Relaxed structures from a DFT study of O2 on S's site in free-standing monolayer 1T-ZrS2

They can include metastable forms and reference structures, such as a clean host or a free molecule. Learned potentials proposed many of the starting structures, and made any amorphous part.

A slab (O2S71Zr36, charge +1, net moment 1 μB), relaxed in r2SCAN+rVV10:
109
Lattice="22.0701 0 0 -11.035 19.1132 0 0 0 19" pbc="T T F"
S 1.399 1.317 7.52
S 20.078 1.061 8.125
S -0.075 4.379 8.126
S 3.718 4.165 8.25
S 11.126 16.994 8.249
S 16.491 1.07 8.324
S 18.386 4.251 8.283
S 5.516 7.415 8.289
S 9.198 7.418 8.333
S -1.877 7.482 8.325
S 1.839 7.459 8.279
S 3.665 10.63 8.334
S 7.352 10.62 8.308
S 11.049 10.623 8.334
S 5.501 13.809 8.334
S 9.21 13.812 8.289
S 7.334 16.977 8.279
S 12.842 1.053 8.423
S 7.342 4.19 8.394
S 11.019 4.224 8.4
S 14.691 4.25 8.364
S 12.872 7.434 8.365
S 16.539 7.451 8.366
S -3.688 10.65 8.425
S -0.021 10.644 8.389
S 14.726 10.643 8.403
S 1.816 13.817 8.409
S 12.917 13.844 8.395
S 3.646 16.994 8.388
S 5.458 0.968 8.546
S 9.175 1.036 8.47
S -5.506 13.834 8.472
S -1.852 13.823 8.472
S -3.681 16.99 8.516
S -0.024 16.99 8.471
S -7.305 17.087 8.546
O 2.121 0.899 9.012
Zr 0.06 0.15 9.467
Zr 1.738 3.059 9.469
Zr -1.753 3.136 9.645
Zr 18.416 0.013 9.69
Zr 16.576 3.189 9.749
Zr 0.001 6.344 9.69
Zr 3.647 6.324 9.678
Zr 18.401 6.348 9.75
Zr 5.51 9.543 9.745
Zr 9.187 9.561 9.75
Zr 7.364 12.756 9.744
Zr 9.22 15.98 9.677
Zr 14.73 0.008 9.835
Zr 12.878 3.188 9.845
Zr 7.334 6.356 9.75
Zr 11.028 6.374 9.799
Zr 14.718 6.368 9.807
Zr -1.838 9.538 9.836
Zr 1.836 9.545 9.779
Zr 12.867 9.56 9.8
Zr 16.552 9.551 9.847
Zr 3.685 12.738 9.798
Zr 11.035 12.768 9.751
Zr 5.526 15.937 9.779
Zr 7.388 0.008 9.94
Zr 11.052 0.002 9.912
Zr 5.472 3.159 9.862
Zr 9.185 3.198 9.871
Zr -3.671 12.726 9.914
Zr 0.004 12.736 9.87
Zr 14.698 12.745 9.874
Zr -5.509 15.896 9.942
Zr -1.833 15.924 9.947
Zr 1.847 15.927 9.87
Zr -9.197 15.977 9.861
O -0.002 2.124 10.216
Zr -7.282 19.068 10.192
S 1.793 5.15 11.028
S 9.311 18.171 11.027
S 18.483 2.136 11.134
S -1.805 5.224 11.134
S 14.753 2.143 11.249
S 5.468 5.343 11.198
S 9.169 5.345 11.249
S 16.575 5.296 11.215
S 0.015 8.448 11.206
S 3.678 8.431 11.166
S 7.345 8.493 11.187
S 11.01 8.508 11.224
S 5.543 11.665 11.197
S 9.19 11.691 11.187
S 7.412 14.898 11.166
S 10.981 14.891 11.198
S 5.565 18.062 11.205
S 11.043 2.15 11.312
S 3.547 2.249 11.268
S 7.336 2.161 11.328
S 12.869 5.328 11.256
S -3.675 8.45 11.25
S 14.694 8.488 11.257
S 1.87 11.648 11.254
S -5.536 11.66 11.314
S -1.826 11.654 11.313
S 12.828 11.684 11.25
S 0.033 14.847 11.336
S -7.4 14.865 11.329
S 3.722 14.854 11.253
S -9.372 18.101 11.268
S 1.868 18.053 11.312
S -3.673 14.847 11.379
S -1.82 18.057 11.378
S -5.459 18.018 11.48

A slab (O2S71Zr36, charge +2), relaxed in HSE06:
109
Lattice="22.0655 0 0 -11.0328 19.1093 0 0 0 19" pbc="T T F"
S 0.513 1.243 7.699
S 20.542 1.244 8.062
S 3.573 4.176 8.179
S 7.4 4.271 8.21
S -0.195 4.442 8.193
S 1.791 7.477 8.241
S 5.436 0.96 8.285
S 9.21 1.075 8.254
S 12.884 1.099 8.275
S 11.045 4.262 8.333
S 5.52 7.436 8.257
S 9.196 7.441 8.341
S -1.912 7.486 8.328
S -0.029 10.619 8.307
S 3.685 10.627 8.291
S -1.86 13.776 8.297
S 1.852 13.789 8.276
S 5.557 13.79 8.317
S -3.699 16.941 8.291
S 0.008 16.991 8.252
S 3.714 16.989 8.278
S 16.65 1.046 8.363
S 18.426 4.244 8.386
S 14.734 4.265 8.363
S 12.874 7.442 8.392
S 16.525 7.442 8.387
S -3.719 10.614 8.363
S 7.37 10.635 8.356
S 11.034 10.631 8.402
S 14.693 10.62 8.419
S -5.547 13.765 8.367
S 9.215 13.85 8.415
S 12.86 13.809 8.426
S -7.361 16.939 8.372
S 7.399 17.047 8.396
S 11.053 17.087 8.498
Zr 5.573 3.226 9.484
Zr 1.554 3.258 9.495
Zr 3.641 6.36 9.581
Zr -3.613 19.101 9.647
Zr 14.662 0.022 9.667
Zr 9.217 3.19 9.743
Zr 7.339 6.388 9.731
Zr -0.033 6.468 9.717
Zr 1.835 9.577 9.714
Zr 5.5 9.553 9.733
Zr 0.004 12.748 9.712
Zr 3.671 12.726 9.736
Zr -1.812 15.912 9.68
Zr 1.849 15.918 9.675
Zr 5.508 15.859 9.715
Zr 0.008 19.101 9.694
O 2.587 1.461 9.754
Zr 12.885 3.208 9.778
Zr 16.57 3.211 9.778
Zr 11.023 6.375 9.788
Zr 14.703 6.376 9.832
Zr 18.36 6.402 9.786
Zr 12.86 9.547 9.846
Zr -1.853 9.579 9.783
Zr 9.184 9.552 9.796
Zr 16.531 9.562 9.846
Zr -3.662 12.704 9.782
Zr 7.367 12.737 9.821
Zr 11.022 12.729 9.846
Zr -5.451 15.806 9.793
Zr 9.22 15.955 9.842
Zr -7.174 18.86 9.839
Zr -1.775 3.267 9.88
Zr 14.694 12.721 9.873
Zr 12.828 15.892 9.866
Zr 7.206 19.009 9.936
Zr 0.088 0.175 9.956
O -0.042 2.246 10.463
S 1.772 5.245 11.024
S 5.433 5.215 11.037
S 3.526 2.129 11.062
S 7.268 2.136 11.053
S 3.652 8.417 11.104
S 0.018 14.883 11.129
S 3.672 14.877 11.15
S -1.831 18.054 11.117
S 1.852 18.051 11.119
S 11.013 2.101 11.156
S 14.717 2.095 11.168
S 18.477 2.12 11.182
S 9.143 5.287 11.173
S 12.852 5.29 11.23
S 16.56 5.293 11.239
S -1.803 5.355 11.23
S -3.668 8.496 11.242
S 0.011 8.538 11.185
S 7.308 8.456 11.184
S 11 8.474 11.243
S -1.816 11.71 11.202
S 1.841 11.688 11.159
S 5.49 11.659 11.187
S -3.622 14.871 11.201
S 7.335 14.889 11.223
S -5.403 18.017 11.241
S 5.458 18.023 11.236
S 9.242 18.204 11.229
S 14.701 8.484 11.273
S -5.493 11.685 11.262
S 9.172 11.666 11.256
S 12.854 11.675 11.287
S -7.326 14.869 11.259
S 11.016 14.873 11.301
S -9.161 18.059 11.266

A slab (O2S71Zr36, charge +1, net moment 1 μB), relaxed in HSE06:
109
Lattice="22.0655 0 0 -11.0328 19.1093 0 0 0 19" pbc="T T F"
S 1.949 0.977 7.797
S 20.184 0.981 7.827
S 0.074 4.289 7.763
S 3.71 4.234 7.92
S 16.378 7.536 7.895
S 5.584 1.045 7.957
S 9.234 1.052 8.033
S 12.897 1.056 8.047
S 16.56 1.066 8.018
S 7.384 4.254 8.008
S 11.044 4.255 8.037
S 14.719 4.261 8.004
S 18.481 4.267 7.979
S -1.825 7.389 8.006
S 1.871 7.436 8.001
S 5.528 7.443 8.04
S 12.814 7.461 8.027
S -3.68 10.619 8.015
S 14.653 10.658 8.021
S -5.513 13.792 8.026
S 12.849 13.803 8.022
S -7.326 16.937 7.969
S -3.641 16.967 8.03
S 7.348 16.979 8.04
S 11.035 16.988 7.957
S 9.183 7.45 8.053
S 0.023 10.591 8.08
S 3.659 10.597 8.111
S 7.335 10.625 8.093
S 10.998 10.634 8.061
S -1.811 13.788 8.055
S 1.854 13.785 8.099
S 5.51 13.796 8.101
S 9.177 13.806 8.061
S 0.031 16.975 8.07
S 3.694 16.981 8.085
Zr 18.202 6.479 9.145
Zr -1.635 3.029 9.219
Zr 1.81 3.087 9.24
Zr 0.058 0.071 9.299
Zr 0.108 6.318 9.308
Zr -7.314 19.09 9.33
Zr 5.524 3.161 9.378
Zr 16.589 3.206 9.385
Zr 3.718 6.314 9.417
Zr 14.628 6.394 9.435
Zr -1.855 9.549 9.447
Zr 16.491 9.626 9.436
Zr -9.193 15.945 9.41
Zr -5.499 15.923 9.449
Zr -3.649 19.099 9.449
Zr 7.374 19.103 9.432
Zr 14.73 0.013 9.49
Zr 9.203 3.174 9.456
Zr 12.883 3.182 9.452
Zr 7.36 6.358 9.467
Zr 11.005 6.375 9.479
Zr 5.513 9.543 9.53
Zr 9.177 9.564 9.513
Zr 12.832 9.585 9.485
Zr -3.676 12.749 9.453
Zr 0.001 12.727 9.507
Zr 3.685 12.734 9.541
Zr 7.357 12.748 9.532
Zr -7.376 12.774 9.465
Zr 11.02 12.762 9.489
Zr -1.82 15.92 9.488
Zr 1.853 15.922 9.52
Zr 5.528 15.924 9.522
Zr 9.218 15.951 9.451
Zr 0.02 19.106 9.49
Zr 1.845 9.542 9.558
O 0.063 2.093 9.923
O -1.279 4.852 10.468
S 3.613 2.113 10.753
S 18.574 2.211 10.763
S 1.828 5.175 10.761
S 16.557 5.36 10.79
S -3.745 8.468 10.795
S -9.208 18.126 10.783
S -5.526 18.061 10.846
S 9.293 18.144 10.814
S 7.341 2.122 10.862
S 11.056 2.136 10.899
S 14.781 2.173 10.872
S 5.502 5.255 10.864
S 9.185 5.294 10.905
S 12.875 5.314 10.893
S -0.047 8.342 10.857
S 3.671 8.41 10.919
S 7.351 8.463 10.935
S 11.025 8.493 10.925
S 14.696 8.504 10.875
S -1.86 11.633 10.903
S -5.53 11.691 10.889
S 9.202 11.69 10.944
S 12.866 11.703 10.914
S 0.003 14.849 10.936
S -7.368 14.899 10.876
S -3.678 14.852 10.898
S 7.396 14.899 10.929
S 11.052 14.912 10.887
S -1.829 18.049 10.909
S 1.867 18.066 10.93
S 5.573 18.093 10.91
S 1.826 11.646 10.965
S 5.521 11.666 10.963
S 3.693 14.866 10.96
S -2.495 5.582 11.237

A slab (O2S71Zr36, charge +1, net moment 1 μB), relaxed in HSE06:
109
Lattice="22.0655 0 0 -11.0328 19.1093 0 0 0 19" pbc="T T F"
S 1.886 0.978 7.827
S 20.121 0.975 7.798
S -0.071 4.285 7.764
S 18.36 4.23 7.922
S 5.691 7.531 7.891
S 12.838 1.049 8.029
S 16.488 1.043 7.956
S 5.508 1.06 8.014
S 9.174 1.051 8.041
S 3.586 4.265 7.977
S 7.352 4.256 7.996
S 11.029 4.251 8.033
S 14.688 4.251 8.008
S -1.866 7.431 8.002
S 1.827 7.387 8.006
S 16.544 7.439 8.041
S 9.258 7.458 8.022
S 3.683 10.615 8.013
S 7.416 10.654 8.017
S 5.518 13.789 8.022
S 9.223 13.8 8.019
S 7.332 16.935 7.967
S -7.344 16.977 8.04
S 3.646 16.964 8.026
S 11.036 16.986 7.957
S 12.89 7.447 8.052
S -3.655 10.593 8.11
S -0.019 10.586 8.078
S 11.075 10.63 8.059
S 14.737 10.621 8.094
S -5.505 13.792 8.099
S -1.85 13.78 8.095
S 1.815 13.783 8.051
S 12.895 13.804 8.06
S -3.69 16.977 8.08
S -0.026 16.97 8.064
Zr 3.867 6.478 9.142
Zr 1.639 3.024 9.22
Zr 20.26 3.082 9.242
Zr 22.012 0.066 9.3
Zr -0.105 6.312 9.311
Zr 7.318 19.086 9.33
Zr 5.481 3.203 9.378
Zr 9.187 3.179 9.446
Zr 16.545 3.157 9.38
Zr 18.351 6.31 9.419
Zr 7.442 6.39 9.429
Zr 1.86 9.545 9.45
Zr 5.58 9.623 9.434
Zr 3.68 12.744 9.449
Zr 5.504 15.919 9.446
Zr 9.198 15.941 9.408
Zr -7.369 19.1 9.433
Zr 3.654 19.095 9.447
Zr 7.34 0.01 9.484
Zr 12.867 3.171 9.454
Zr 11.066 6.371 9.475
Zr 14.71 6.355 9.469
Zr -5.508 9.54 9.531
Zr 9.238 9.581 9.481
Zr 12.893 9.561 9.512
Zr -7.352 12.745 9.532
Zr -3.68 12.73 9.538
Zr 0.003 12.723 9.504
Zr 7.381 12.77 9.461
Zr 11.051 12.759 9.488
Zr -5.522 15.921 9.519
Zr -1.848 15.918 9.515
Zr 1.825 15.916 9.483
Zr 12.853 15.947 9.451
Zr -0.016 19.102 9.484
Zr -1.84 9.539 9.555
O -0.058 2.089 9.925
O 1.286 4.847 10.468
S 18.457 2.109 10.755
S 3.498 2.211 10.761
S -1.824 5.171 10.764
S 5.516 5.354 10.783
S 3.751 8.463 10.795
S -9.288 18.141 10.814
S 5.53 18.057 10.843
S 9.212 18.122 10.783
S 11.014 2.132 10.894
S 14.729 2.117 10.861
S 7.29 2.17 10.866
S 9.196 5.31 10.887
S 12.884 5.289 10.903
S 16.569 5.251 10.866
S 0.049 8.34 10.857
S -3.665 8.407 10.92
S 7.375 8.5 10.87
S 11.045 8.489 10.922
S 14.72 8.46 10.936
S 1.864 11.632 10.901
S 5.535 11.688 10.885
S 9.204 11.699 10.91
S 12.869 11.687 10.943
S 0.002 14.846 10.932
S 3.682 14.849 10.894
S -7.39 14.896 10.928
S 7.372 14.895 10.873
S 11.018 14.909 10.886
S 1.833 18.045 10.904
S -5.566 18.09 10.908
S -1.862 18.062 10.925
S -1.821 11.642 10.963
S -5.515 11.663 10.963
S -3.687 14.863 10.957
S 2.5 5.582 11.236

A slab (O2S71Zr36), relaxed in HSE06:
109
Lattice="22.0655 0 0 -11.0328 19.1093 0 0 0 19" pbc="T T F"
S 1.377 1.328 7.546
S 20.069 1.06 8.16
S -0.077 4.384 8.16
S 3.714 4.171 8.272
S 18.383 4.25 8.326
S 5.517 7.415 8.331
S 1.839 7.454 8.319
S 9.208 13.808 8.331
S 7.336 16.975 8.319
S 11.116 16.992 8.272
S 12.85 1.061 8.445
S 16.495 1.074 8.364
S 7.345 4.2 8.417
S 11.025 4.23 8.433
S 14.695 4.252 8.409
S 9.199 7.42 8.378
S 12.873 7.431 8.41
S 16.537 7.442 8.409
S -1.877 7.473 8.364
S -3.687 10.636 8.446
S -0.016 10.631 8.414
S 3.67 10.623 8.373
S 7.354 10.617 8.356
S 11.045 10.618 8.378
S 14.721 10.631 8.433
S 1.824 13.81 8.426
S 5.507 13.805 8.373
S 12.907 13.834 8.416
S 3.657 16.993 8.413
S 5.461 0.975 8.542
S 9.181 1.045 8.474
S -5.508 13.821 8.473
S -1.848 13.811 8.471
S -3.678 16.987 8.504
S -0.013 16.989 8.471
S -7.308 17.078 8.542
O 2.113 0.905 9.014
Zr 0.062 0.153 9.487
Zr 1.737 3.056 9.486
Zr 18.415 0.012 9.726
Zr -1.75 3.134 9.669
Zr 0.003 6.341 9.726
Zr 3.647 6.323 9.709
Zr 9.219 15.975 9.708
Zr 16.576 3.187 9.787
Zr -3.666 6.346 9.788
Zr 7.335 6.356 9.785
Zr 11.03 6.374 9.835
Zr 14.718 6.365 9.849
Zr 1.837 9.543 9.807
Zr 5.51 9.541 9.784
Zr 9.187 9.558 9.792
Zr 12.867 9.556 9.835
Zr 3.686 12.735 9.821
Zr 7.364 12.752 9.783
Zr 11.034 12.764 9.785
Zr 5.526 15.932 9.808
Zr 7.394 0.008 9.921
Zr 11.056 0 9.909
Zr 14.731 0.007 9.855
Zr 5.476 3.16 9.864
Zr 9.188 3.197 9.883
Zr 12.879 3.186 9.872
Zr -5.514 9.548 9.872
Zr -1.835 9.534 9.855
Zr -3.666 12.72 9.909
Zr 0.006 12.733 9.872
Zr 14.697 12.739 9.883
Zr -5.504 15.887 9.921
Zr -1.829 15.919 9.923
Zr 1.848 15.923 9.871
Zr -9.193 15.971 9.863
O 0 2.123 10.223
Zr -7.272 19.061 10.17
S 1.794 5.139 11.048
S 9.318 18.171 11.048
S 18.488 2.135 11.161
S -1.799 5.216 11.162
S 5.466 5.329 11.213
S 16.575 5.293 11.247
S 0.014 8.449 11.227
S 3.674 8.426 11.191
S 7.342 8.488 11.217
S 5.538 11.665 11.224
S 9.192 11.692 11.217
S 7.412 14.899 11.191
S 10.99 14.896 11.213
S 5.561 18.058 11.226
S 7.334 2.149 11.319
S 11.037 2.139 11.316
S 14.75 2.137 11.271
S 3.552 2.24 11.261
S 9.168 5.334 11.268
S 12.867 5.321 11.283
S -3.67 8.453 11.271
S 11.012 8.505 11.254
S 14.697 8.491 11.283
S -5.528 11.667 11.316
S -1.826 11.66 11.312
S 1.864 11.652 11.264
S 12.836 11.688 11.268
S 0.026 14.848 11.322
S -7.388 14.869 11.319
S 3.713 14.854 11.264
S 1.861 18.045 11.311
S -9.357 18.099 11.262
S -3.67 14.85 11.355
S -1.824 18.048 11.355
S -5.457 18.013 11.454

A slab (O2S71Zr36), relaxed in HSE06:
109
Lattice="22.0655 0 0 -11.0328 19.1093 0 0 0 19" pbc="T T F"
S 1.95 1.005 7.752
S 20.183 0.973 7.759
S 0.05 4.358 7.846
S 5.572 1.067 7.915
S 16.551 1.086 7.937
S 3.672 4.237 7.919
S 16.477 7.515 7.945
S 9.191 13.789 7.94
S 12.87 13.787 7.938
S -7.322 16.945 7.898
S 7.348 16.966 7.918
S 11.048 16.974 7.854
S 9.217 1.062 7.965
S 12.887 1.064 7.963
S 7.355 4.245 7.961
S 11.037 4.246 7.966
S 14.733 4.26 7.957
S 18.491 4.286 7.995
S -1.791 7.388 8.038
S 5.484 7.409 7.985
S 9.175 7.429 7.973
S 12.851 7.445 7.97
S -3.681 10.609 7.998
S -0.007 10.606 7.995
S 3.666 10.601 7.991
S 7.339 10.604 7.976
S 11.02 10.612 7.971
S 14.696 10.631 7.989
S -5.51 13.789 7.964
S -1.821 13.794 7.982
S 1.84 13.794 7.987
S 5.511 13.793 7.969
S -3.652 16.98 7.958
S 0.018 16.987 7.976
S 3.684 16.988 7.968
S 1.736 7.361 8.093
Zr 0.048 0.056 9.213
Zr -1.636 3.024 9.226
Zr 1.773 3.1 9.243
Zr 18.284 6.46 9.274
Zr -9.192 15.935 9.321
Zr 9.213 15.939 9.329
Zr -7.325 19.098 9.275
Zr 7.37 19.095 9.321
Zr 7.372 -0.001 9.389
Zr 11.048 0.001 9.409
Zr 14.734 0.013 9.393
Zr 5.494 3.18 9.371
Zr 9.192 3.182 9.4
Zr 12.89 3.181 9.384
Zr 16.611 3.208 9.374
Zr 3.624 6.334 9.405
Zr 7.325 6.354 9.407
Zr 11.007 6.371 9.393
Zr 14.662 6.37 9.408
Zr 1.821 9.493 9.422
Zr 5.498 9.536 9.415
Zr -1.828 9.561 9.428
Zr 9.176 9.552 9.408
Zr 12.85 9.568 9.417
Zr -3.664 12.748 9.399
Zr 0.019 12.732 9.439
Zr 3.669 12.716 9.418
Zr 7.349 12.739 9.395
Zr 11.023 12.748 9.386
Zr -7.364 12.758 9.404
Zr -5.501 15.923 9.379
Zr -1.823 15.923 9.401
Zr 1.856 15.925 9.412
Zr 5.523 15.913 9.391
Zr -5.543 9.601 9.452
Zr -0.125 6.25 9.667
O 0.061 2.044 9.895
O -1.287 4.623 10.538
S 3.611 2.089 10.733
S 18.531 2.134 10.725
S -9.22 18.103 10.707
S 9.28 18.107 10.714
S 7.345 2.119 10.816
S 11.052 2.132 10.828
S 14.758 2.144 10.81
S 1.854 5.139 10.841
S 5.503 5.271 10.83
S 9.187 5.301 10.834
S 12.863 5.305 10.832
S 16.539 5.323 10.789
S 7.346 8.48 10.841
S 11.017 8.49 10.84
S 14.685 8.497 10.849
S 5.524 11.671 10.84
S 9.194 11.687 10.828
S 12.857 11.699 10.836
S -7.373 14.898 10.803
S -3.674 14.871 10.83
S 0.011 14.871 10.847
S 3.698 14.867 10.837
S 7.391 14.884 10.802
S 11.041 14.898 10.782
S -5.53 18.056 10.784
S -1.828 18.051 10.833
S 1.866 18.059 10.834
S 5.564 18.066 10.798
S -3.708 8.506 10.852
S 0 8.545 10.9
S 3.674 8.455 10.852
S -5.525 11.715 10.854
S -1.845 11.684 10.856
S 1.847 11.674 10.856
S -2.106 5.913 11.248

A slab (O2S71Zr36, charge -1, net moment 1 μB), relaxed in r2SCAN+rVV10:
109
Lattice="22.0701 0 0 -11.035 19.1132 0 0 0 19" pbc="T T F"
S 20.16 0.931 7.567
S 1.932 1.021 7.674
S 0.069 4.411 7.718
S 16.523 1.059 7.836
S 18.356 4.314 7.794
S 7.342 16.95 7.819
S -7.331 16.961 7.829
S 11.041 16.986 7.774
S 5.563 1.09 7.881
S 9.207 1.084 7.945
S 12.868 1.087 7.938
S 3.663 4.27 7.901
S 14.707 4.277 7.942
S 11.036 10.585 7.947
S -5.506 13.793 7.91
S -1.831 13.806 7.946
S 1.842 13.8 7.938
S 5.519 13.784 7.918
S 9.195 13.771 7.877
S 12.877 13.782 7.88
S -3.661 17.002 7.915
S 0.005 17.006 7.93
S 3.672 16.987 7.906
S 7.353 4.258 7.966
S 11.042 4.253 7.987
S 5.475 7.407 7.996
S 9.192 7.413 7.993
S 12.901 7.411 7.99
S -3.658 10.611 7.97
S -0.01 10.616 7.983
S 3.684 10.606 7.969
S 7.348 10.586 7.967
S 14.717 10.602 7.955
S -1.837 7.437 8.063
S 1.756 7.401 8.059
S 16.644 7.389 8.054
Zr -1.743 3.021 8.881
Zr 0.02 0.075 9.136
Zr 1.706 3.114 9.164
Zr 9.219 15.934 9.25
Zr -7.351 19.11 9.222
Zr 7.345 19.073 9.218
Zr 14.712 0.005 9.336
Zr 16.613 3.183 9.253
Zr 11.041 12.743 9.342
Zr -9.201 15.934 9.253
Zr -5.52 15.931 9.335
Zr 5.52 15.905 9.327
Zr 7.356 0.002 9.367
Zr 11.036 0.004 9.387
Zr 5.468 3.18 9.36
Zr 9.188 3.185 9.417
Zr 12.897 3.187 9.416
Zr 3.632 6.342 9.423
Zr 7.338 6.357 9.429
Zr 11.044 6.365 9.434
Zr 14.753 6.37 9.435
Zr -5.496 9.538 9.405
Zr 1.828 9.542 9.416
Zr 5.508 9.546 9.432
Zr 9.197 9.549 9.414
Zr 12.885 9.556 9.408
Zr -7.35 12.739 9.361
Zr 3.675 12.731 9.39
Zr 7.364 12.739 9.368
Zr -3.687 12.755 9.389
Zr 0.009 12.754 9.399
Zr -1.837 15.93 9.367
Zr 1.845 15.932 9.366
Zr -3.57 6.304 9.539
Zr -1.842 9.597 9.472
Zr -0.09 6.342 9.566
O -0.047 2.087 9.757
O -1.745 4.9 10.041
S 18.607 2.149 10.567
S -9.264 18.122 10.64
S 9.262 18.123 10.631
S 3.55 2.097 10.687
S 11.037 14.907 10.734
S 5.579 18.073 10.733
S 7.316 2.117 10.817
S 11.045 2.118 10.846
S 14.793 2.116 10.774
S 1.752 5.116 10.81
S 16.607 5.21 10.846
S 5.475 5.268 10.848
S -5.531 11.709 10.825
S 1.851 11.705 10.845
S 5.529 11.691 10.838
S 9.207 11.699 10.814
S 12.871 11.702 10.816
S -7.392 14.902 10.755
S -3.692 14.89 10.81
S 0.005 14.887 10.821
S 3.702 14.885 10.807
S 7.395 14.897 10.754
S -5.565 18.065 10.755
S -1.846 18.056 10.815
S 1.866 18.058 10.81
S 9.188 5.3 10.871
S 12.898 5.296 10.868
S 3.667 8.463 10.866
S 7.354 8.485 10.867
S 11.04 8.496 10.858
S 14.721 8.491 10.864
S -3.707 8.562 10.897
S 0.031 8.574 10.908
S -1.842 11.728 10.868
S -1.868 5.872 11.433

A slab (O2S71Zr36, charge -1, net moment 1 μB), relaxed in r2SCAN+rVV10:
109
Lattice="22.0701 0 0 -11.035 19.1132 0 0 0 19" pbc="T T F"
S 1.392 1.321 7.532
S 20.078 1.057 8.131
S -0.072 4.383 8.131
S 16.496 1.077 8.326
S 3.712 4.172 8.265
S 18.384 4.252 8.293
S 5.52 7.415 8.318
S -1.881 7.475 8.326
S 1.844 7.455 8.293
S 3.673 10.624 8.347
S 7.356 10.619 8.344
S 5.51 13.806 8.346
S 9.212 13.812 8.316
S 7.341 16.975 8.291
S 11.118 17 8.263
S 9.177 1.048 8.449
S 12.849 1.064 8.411
S 7.341 4.201 8.408
S 11.023 4.234 8.415
S 14.695 4.254 8.378
S 9.198 7.423 8.369
S 12.87 7.435 8.388
S 16.538 7.446 8.378
S -3.692 10.64 8.411
S -0.016 10.634 8.38
S 11.045 10.622 8.368
S 14.719 10.636 8.414
S -5.515 13.828 8.447
S -1.85 13.817 8.438
S 1.824 13.813 8.388
S 12.907 13.842 8.406
S -0.016 16.994 8.438
S 3.657 16.996 8.379
S 5.455 0.979 8.534
S -3.682 16.993 8.484
S -7.315 17.087 8.532
O 2.121 0.901 9.017
Zr 0.058 0.149 9.485
Zr 1.739 3.062 9.487
Zr -1.76 3.141 9.643
Zr 18.409 0.017 9.697
Zr -0.005 6.349 9.698
Zr 3.647 6.328 9.706
Zr 9.218 15.977 9.703
Zr 14.725 0.012 9.828
Zr 16.57 3.194 9.765
Zr 7.339 6.357 9.789
Zr 11.032 6.375 9.834
Zr 14.715 6.371 9.832
Zr 18.394 6.353 9.766
Zr -1.843 9.542 9.828
Zr 1.83 9.55 9.783
Zr 5.509 9.546 9.775
Zr 9.191 9.56 9.796
Zr 12.87 9.558 9.833
Zr -0.002 12.74 9.846
Zr 3.679 12.742 9.8
Zr 7.362 12.756 9.774
Zr 11.039 12.765 9.787
Zr 1.84 15.931 9.846
Zr 5.519 15.94 9.782
Zr 7.397 0.007 9.918
Zr 11.054 0.003 9.89
Zr 5.478 3.159 9.87
Zr 9.189 3.197 9.879
Zr 12.877 3.19 9.855
Zr 16.55 9.553 9.854
Zr -3.671 12.725 9.889
Zr 14.701 12.743 9.877
Zr -5.503 15.89 9.917
Zr -1.834 15.926 9.904
Zr -9.193 15.975 9.867
O -0.006 2.128 10.225
Zr -7.267 19.061 10.178
S 1.782 5.149 11.047
S 9.307 18.181 11.046
S 18.487 2.138 11.146
S -1.804 5.22 11.146
S 5.461 5.334 11.223
S 16.574 5.297 11.241
S 3.665 8.435 11.187
S 0.006 8.455 11.211
S 7.336 8.496 11.225
S 5.53 11.674 11.222
S 9.186 11.699 11.224
S 7.403 14.908 11.186
S 10.986 14.903 11.221
S 5.557 18.067 11.21
S 11.037 2.14 11.314
S 14.748 2.139 11.259
S 3.545 2.24 11.274
S 7.332 2.153 11.328
S 9.166 5.337 11.281
S 12.868 5.322 11.284
S -3.674 8.458 11.259
S 11.01 8.51 11.262
S 14.699 8.495 11.284
S -5.531 11.671 11.313
S -1.83 11.666 11.302
S 1.857 11.658 11.251
S 12.836 11.693 11.28
S -7.394 14.873 11.326
S 0.022 14.854 11.309
S 3.708 14.863 11.251
S -9.364 18.108 11.273
S 1.857 18.052 11.302
S -3.672 14.854 11.355
S -1.825 18.052 11.355
S -5.454 18.015 11.468
